Relaxed structures: P6/mmm NbAu2(11-20) on Fd-3m C(100)

3 cells of NbAu2(11-20) on 10 of C(100), with [0001] along [01-2]; the film is strained by −1.2% and −3.0% in the plane and +1.7% along its normal. The learned potential PET-MAD placed the film on the substrate, for up to three pairs of terminations. DFT then relaxed up to 6 Å on each side of the interface, with the rest of the substrate held and the rest of the film rigid, and the same atoms of each slab alone.

The strained slab of P6/mmm NbAu2(11-20) alone (30 Au and 15 Nb atoms), relaxed in r2SCAN+rVV10:
45
Lattice="2.5165 7.5494 0 -7.5494 2.5165 0 0 0 23.04" pbc="T T F"
Au -1.609 0.807 6.686
Au -4.284 1.698 6.684
Au -0.769 3.323 6.684
Au -3.444 4.214 6.686
Au 0.07 5.839 6.685
Au -2.604 6.73 6.687
Nb -6.301 3.768 7.017
Nb -5.462 6.286 7.016
Nb -4.624 8.802 7.016
Nb -2.526 2.511 9.042
Nb -1.687 5.027 9.041
Nb -0.848 7.544 9.04
Au -0.458 0.422 9.186
Au -5.434 2.082 9.186
Au 0.381 2.938 9.185
Au -4.596 4.598 9.186
Au 1.22 5.455 9.186
Au -3.757 7.114 9.186
Au -1.675 0.831 11.522
Au -4.214 1.677 11.522
Au -0.837 3.347 11.522
Nb -6.302 3.766 11.523
Au -3.375 4.193 11.522
Au 0.002 5.864 11.522
Nb -5.463 6.282 11.523
Au -2.536 6.709 11.522
Nb -4.624 8.799 11.523
Au -0.456 0.421 13.859
Au -5.436 2.082 13.859
Au 0.382 2.937 13.859
Au -4.597 4.599 13.859
Au 1.221 5.454 13.859
Au -3.758 7.115 13.859
Nb -2.53 2.508 13.961
Nb -1.691 5.024 13.961
Nb -0.852 7.541 13.961
Nb -6.301 3.767 16.039
Nb -5.462 6.283 16.039
Nb -4.623 8.8 16.039
Au -1.603 0.811 16.372
Au -4.283 1.703 16.37
Au -0.764 3.327 16.372
Au -3.444 4.219 16.37
Au 0.075 5.844 16.372
Au -2.606 6.736 16.37
